Relaxed point defects in Ba2AgWO6 (I4/m)

Each is one defect in a periodic cell, named by the atoms that it adds and removes. Nearby atoms may have rearranged, and its site needn't be the most stable one. Unless it was free, the lattice is the bulk crystal's, which may come from another functional.

One O vacancy (Ag6Ba12O35W6, net moment 3.8 μB), relaxed in r2SCAN:
59
Lattice="-2.8479 -8.5437 -4.4894 -2.8479 8.5437 -4.4894 8.5437 2.8479 -4.4894" pbc="T T T"
Ba 0.074 2.798 -11.316
Ba 2.829 -0.023 -11.247
Ba 2.769 5.694 -11.156
O 2.847 2.811 -10.908
O 4.422 -3.915 -8.951
W 2.844 -2.858 -8.976
O 1.216 -1.802 -9
O -1.721 -1.323 -8.956
O 3.848 -1.263 -8.991
Ag 5.685 -0.051 -8.953
Ag -0.01 -0.007 -9.001
Ag -5.569 0.125 -8.964
O 1.745 1.225 -9.003
O -1.376 1.709 -9
W 2.817 2.825 -8.981
O 1.18 3.867 -9.028
O 3.842 4.436 -8.962
Ag 5.655 5.64 -8.988
Ag 0.011 5.68 -8.997
O 4.426 7.434 -9.013
O 4.406 1.785 -8.929
O 1.759 6.929 -8.905
O -3.121 2.433 -7.211
O -2.875 -2.93 -7.061
O 2.774 -2.867 -7.054
O 2.754 2.835 -7.062
O 2.866 8.557 -7.073
Ba -0.019 -2.783 -6.841
Ba 0.064 8.427 -6.826
Ba 2.832 -0.005 -6.75
Ba 0.028 2.806 -6.702
Ba 5.662 2.832 -6.703
Ba 2.845 5.667 -6.712
Ba -2.835 -0.15 -6.63
Ba -2.882 5.821 -6.593
O 5.638 -0.073 -6.422
O -0.031 -0.025 -6.401
O 5.649 5.629 -6.404
O -0.02 5.657 -6.411
O -0.258 -6.041 -6.273
O 6.763 1.526 -4.564
W 0.03 -5.595 -4.485
O -1.678 -4.831 -4.486
O -1.04 -1.638 -4.476
O 1.606 -1.084 -4.509
W 0.001 -0.041 -4.478
W 5.691 -0.014 -4.504
O -1.605 1.03 -4.456
O 4.083 1.054 -4.498
O 1.059 1.575 -4.51
Ag 2.834 2.814 -4.479
O -1.164 4.139 -4.549
O 1.558 4.557 -4.477
W -0.01 5.674 -4.495
O -1.494 6.881 -4.467
O 0.982 -4.075 -4.44
O 4.583 4.068 -4.449
O 0.033 -0.026 -2.554
Ba -0.083 2.834 -2.311
